Relaxed surfaces of N3Ti2Nb2In2 (P-3m1)

Miller indices refer to the conventional cell with roughly a = 3.1 Å, c = 14.7 Å. A slab's termination, or an adsorbate's site, needn't be the most stable one. Unless it was free, the lattice is the bulk crystal's, which may come from another functional.

A (01-13) slab (10 In, 15 N, 10 Nb and 10 Ti atoms), relaxed in r2SCAN:
45
Lattice="3.0876 0 0 -1.5438 16.8013 0 0 0 25.4337" pbc="T T F"
In 1.544 7.312 7.475
Nb 0 9.949 7.679
N 1.544 11.368 7.665
In 0 4.247 7.854
Ti 0 12.763 8.113
N 1.544 14.24 8.199
N 0 0.308 8.37
Ti 0 15.71 8.478
Nb 1.544 1.741 8.656
Nb 1.544 11.065 9.913
In 0 8.427 10.144
N 0 12.576 10.097
In 1.544 5.669 10.29
Ti 1.544 13.996 10.336
N 0 15.503 10.478
Ti 0 0.222 10.573
N 1.544 1.659 10.744
Nb 0 3.205 10.869
Nb 0 12.342 12.265
N 1.544 13.861 12.43
In 1.544 9.801 12.597
Ti 0 15.297 12.593
N 0 0 12.717
Ti 1.544 1.505 12.84
In 0 7 12.837
N 0 2.94 13.003
Nb 1.544 4.459 13.168
Nb 1.544 13.596 14.564
N 0 15.142 14.689
Ti 1.544 16.579 14.861
N 1.544 1.298 14.955
Ti 0 2.805 15.098
In 0 11.132 15.144
N 1.544 4.226 15.336
In 1.544 8.375 15.29
Nb 0 5.736 15.521
Nb 0 15.06 16.777
Ti 1.544 1.091 16.955
N 1.544 16.493 17.064
N 0 2.561 17.235
Ti 1.544 4.038 17.321
In 1.544 12.554 17.58
N 0 5.434 17.769
Nb 1.544 6.852 17.755
In 0 9.49 17.959

A (0001) slab (2 In, 3 N, 2 Nb and 2 Ti atoms), relaxed in r2SCAN:
9
Lattice="3.0876 0 0 -1.5438 2.6739 0 0 0 26.8872" pbc="T T F"
In 1.544 0.891 7.322
Nb 0 0 9.836
N 0 1.783 11.084
Ti 1.544 0.891 12.186
N 0 0 13.444
Ti 0 1.783 14.701
N 1.544 0.891 15.804
Nb 0 0 17.051
In 0 1.783 19.565

A (01-12) slab (10 In, 15 N, 10 Nb and 10 Ti atoms), relaxed in r2SCAN with the first 17 atoms held:
45
Lattice="3.0876 0 0 0 15.7014 0 0 0 27.4166" pbc="T T F"
Ti 0 2.395 11.605
N 1.544 3.742 12.065
In 0 10.617 12.418
Nb 1.544 13.222 12.422
Nb 0 5.212 12.48
In 1.544 7.817 12.484
N 0 14.692 12.838
Ti 1.544 0.337 13.298
N 0 1.821 13.708
Ti 1.544 3.306 14.119
N 0 4.653 14.579
In 1.544 11.528 14.932
Nb 0 14.133 14.936
Nb 1.544 6.122 14.994
In 0 8.727 14.999
N 1.544 15.602 15.352
Ti 0 1.248 15.812
In 0 9.03 7.095
Nb 1.544 11.593 7.614
N 0 13.006 7.794
Ti 1.544 14.318 8.442
N 0 0.059 8.763
Ti 1.544 1.456 9.297
N 0 2.853 9.461
In 0 6.739 9.47
In 1.544 9.591 9.833
Nb 0 12.303 9.95
Nb 1.544 4.204 10.007
N 1.544 13.796 10.343
Ti 0 15.167 10.833
N 1.544 0.913 11.233
N 1.544 2.73 16.184
Ti 0 4.178 16.584
N 1.544 5.549 17.073
Nb 1.544 15.14 17.41
Nb 0 7.041 17.467
In 1.544 9.754 17.584
In 0 12.605 17.946
N 0 0.79 17.956
Ti 1.544 2.187 18.12
N 0 3.584 18.654
Ti 1.544 5.026 18.974
N 0 6.339 19.623
Nb 1.544 7.751 19.802
In 0 10.314 20.322

A (10-10) slab (8 In, 12 N, 8 Nb and 8 Ti atoms), relaxed in r2SCAN with the first 18 atoms held:
36
Lattice="3.0876 0 0 0 14.7627 0 0 0 28.1495" pbc="T T F"
N 1.544 2.365 11.847
In 1.544 8.709 11.847
Ti 1.544 13.507 11.847
N 0 0 12.738
Nb 0 3.606 12.738
Nb 0 11.157 12.738
Ti 1.544 1.256 13.629
In 1.544 6.054 13.629
N 1.544 12.397 13.629
N 0 2.365 14.52
In 0 8.709 14.52
Ti 0 13.507 14.52
N 1.544 0 15.412
Nb 1.544 3.606 15.412
Nb 1.544 11.157 15.412
Ti 0 1.256 16.303
In 0 6.054 16.303
N 0 12.397 16.303
Nb 0 11.271 7.733
N 1.544 12.545 8.29
In 0 8.571 8.835
Ti 0 13.562 9.36
Nb 1.544 11.142 10.067
N 1.544 0.044 10.155
In 0 6.04 10.65
N 0 12.389 10.974
Ti 0 1.174 11.139
Ti 1.544 13.589 17.011
N 1.544 2.373 17.175
In 1.544 8.722 17.499
N 0 14.719 17.995
Nb 0 3.621 18.083
Ti 1.544 1.201 18.789
In 1.544 6.191 19.314
N 0 2.217 19.859
Nb 1.544 3.492 20.417

A (01-11) slab (8 In, 12 N, 8 Nb and 8 Ti atoms), relaxed in r2SCAN with the first 16 atoms held:
36
Lattice="3.0876 0 0 -1.5438 15.0029 0 0 0 27.091" pbc="T T F"
Nb 1.544 4.025 11.367
Ti 1.544 14.085 11.356
In 0 6.592 11.808
N 1.544 0.477 12.01
In 1.544 9.364 12.211
Ti 0 1.871 12.663
Nb 0 11.931 12.652
N 1.544 3.122 13.342
N 1.544 13.311 13.308
Nb 0 4.501 13.998
Ti 0 14.561 13.987
In 1.544 7.069 14.439
N 0 0.953 14.641
In 0 9.84 14.843
Ti 1.544 2.348 15.294
Nb 1.544 12.408 15.283
Nb 0 11.186 7.697
N 1.544 12.53 8.038
Ti 0 13.721 8.902
In 0 8.726 9.311
N 0 0.076 9.469
Nb 1.544 11.451 10.032
Ti 1.544 1.383 10.233
N 0 2.747 10.624
N 0 12.841 10.693
N 0 3.591 15.969
N 0 13.716 15.977
Ti 0 0.045 16.418
Nb 1.544 4.965 16.632
N 1.544 1.335 17.171
In 0 7.549 17.471
In 1.544 10.334 17.639
Ti 0 2.698 17.758
N 1.544 3.844 18.612
Nb 0 5.146 19.155
In 1.544 7.158 20.658
